Relaxed structures: Mg3Sc3CuGe2

Films of Mg3Sc3CuGe2 with (10-10) faces were cut to different thicknesses. Each has the bulk's composition, and bare surfaces. Indices refer to the conventional cell of the ordered crystal (P-62m). The in-plane lattice was held at the bulk's, and all atoms relaxed.

Mg3Sc3CuGe2 (P-62m), relaxed in PBEsol (GPAW):
{"group": "P-62m", "cell": {"a": 6.95, "c": 3.998}, "sites": [["Cu", "1a", 0, 0, 0], ["Ge", "2d", "1/3", "2/3", 0.5], ["Mg", "3g", 0, 0.2445, 0.5], ["Sc", "3f", 0, 0.5845, 0]]}

The (10-10) surface of Mg3Sc3CuGe2 (P-62m), 6.0 Å film, relaxed in r2SCAN (VASP):
9
Lattice="6.9712 0 0 0 4.0501 0 0 0 18.0049" pbc="T T F"
Sc 5.182 0 6.664
Ge 6.877 2.025 7.007
Mg 2.554 2.025 7.383
Sc 0.527 0 9.002
Cu 3.475 0 9.002
Mg 5.114 2.025 9.002
Mg 2.554 2.025 10.622
Ge 6.877 2.025 10.998
Sc 5.182 0 11.341

The (10-10) surface of Mg3Sc3CuGe2 (P-62m), 6.0 Å film, relaxed in PBEsol (GPAW):
9
Lattice="6.9501 0 0 0 3.9976 0 0 0 18.0049" pbc="T T F"
Sc 5.15 0 6.681
Ge 6.855 1.999 7.011
Mg 2.557 1.999 7.374
Sc 0.533 0 9.002
Cu 3.462 0 9.002
Mg 5.105 1.999 9.002
Mg 2.557 1.999 10.631
Ge 6.855 1.999 10.994
Sc 5.15 0 11.324

The (10-10) surface of Mg3Sc3CuGe2 (P-62m), 12.1 Å film, relaxed in r2SCAN (VASP):
18
Lattice="6.9712 0 0 0 4.0501 0 0 0 24.0312" pbc="T T F"
Sc 5.232 0 6.664
Ge 6.927 2.025 7.058
Mg 2.625 2.025 7.3
Cu 3.479 0 8.919
Sc 0.558 0 8.985
Mg 5.148 2.025 9.016
Mg 2.572 2.025 10.408
Ge 6.931 2.025 11.062
Sc 4.868 0 11.496
Sc 1.383 0 12.535
Ge 3.446 2.025 12.969
Mg 6.058 2.025 13.623
Sc 4.044 0 15.046
Mg 1.662 2.025 15.015
Cu 6.965 0 15.112
Mg 6.11 2.025 16.731
Ge 3.442 2.025 16.974
Sc 1.747 0 17.367

The (10-10) surface of Mg3Sc3CuGe2 (P-62m), 12.1 Å film, relaxed in PBEsol (GPAW):
18
Lattice="6.9501 0 0 0 3.9976 0 0 0 24.0312" pbc="T T F"
Sc 5.206 0 6.696
Ge 6.902 1.999 7.073
Mg 2.621 1.999 7.305
Cu 3.469 0 8.924
Sc 0.561 0 8.999
Mg 5.138 1.999 9.039
Mg 2.565 1.999 10.414
Ge 6.911 1.999 11.065
Sc 4.853 0 11.497
Sc 1.378 0 12.534
Ge 3.435 1.999 12.966
Mg 6.04 1.999 13.617
Sc 4.036 0 15.032
Mg 1.663 1.999 14.992
Cu 6.944 0 15.107
Mg 6.096 1.999 16.726
Ge 3.427 1.999 16.958
Sc 1.731 0 17.335

The (10-10) surface of Mg3Sc3CuGe2 (P-62m), 18.1 Å film, relaxed in r2SCAN (VASP):
27
Lattice="6.9712 0 0 0 4.0501 0 0 0 30.0574" pbc="T T F"
Sc 5.238 0 6.664
Ge 6.942 2.025 7.045
Mg 2.645 2.025 7.291
Cu 3.501 0 8.929
Sc 0.579 0 8.967
Mg 5.166 2.025 9.006
Mg 2.599 2.025 10.403
Ge 6.953 2.025 11.032
Sc 4.893 0 11.487
Sc 1.413 0 12.503
Ge 3.447 2.025 13.001
Mg 6.078 2.025 13.555
Sc 4.03 0 15.029
Cu 6.934 0 15.029
Mg 1.666 2.025 15.029
Mg 6.078 2.025 16.502
Ge 3.447 2.025 17.057
Sc 1.413 0 17.554
Sc 4.893 0 18.57
Ge 6.953 2.025 19.026
Mg 2.599 2.025 19.654
Sc 0.579 0 21.09
Cu 3.501 0 21.129
Mg 5.166 2.025 21.051
Mg 2.645 2.025 22.766
Ge 6.942 2.025 23.013
Sc 5.238 0 23.393

The (10-10) surface of Mg3Sc3CuGe2 (P-62m), 18.1 Å film, relaxed in PBEsol (GPAW):
27
Lattice="6.9501 0 0 0 3.9976 0 0 0 30.0574" pbc="T T F"
Sc 5.217 0 6.692
Ge 6.92 1.999 7.069
Mg 2.643 1.999 7.302
Cu 3.488 0 8.936
Sc 0.581 0 8.99
Mg 5.156 1.999 9.032
Mg 2.592 1.999 10.416
Ge 6.932 1.999 11.041
Sc 4.874 0 11.496
Sc 1.409 0 12.513
Ge 3.434 1.999 13.004
Mg 6.057 1.999 13.556
Sc 4.019 0 15.029
Cu 6.91 0 15.029
Mg 1.664 1.999 15.029
Mg 6.057 1.999 16.501
Ge 3.434 1.999 17.054
Sc 1.409 0 17.544
Sc 4.874 0 18.561
Ge 6.932 1.999 19.016
Mg 2.592 1.999 19.641
Mg 5.156 1.999 21.025
Sc 0.581 0 21.067
Cu 3.488 0 21.121
Mg 2.643 1.999 22.756
Ge 6.92 1.999 22.989
Sc 5.217 0 23.366
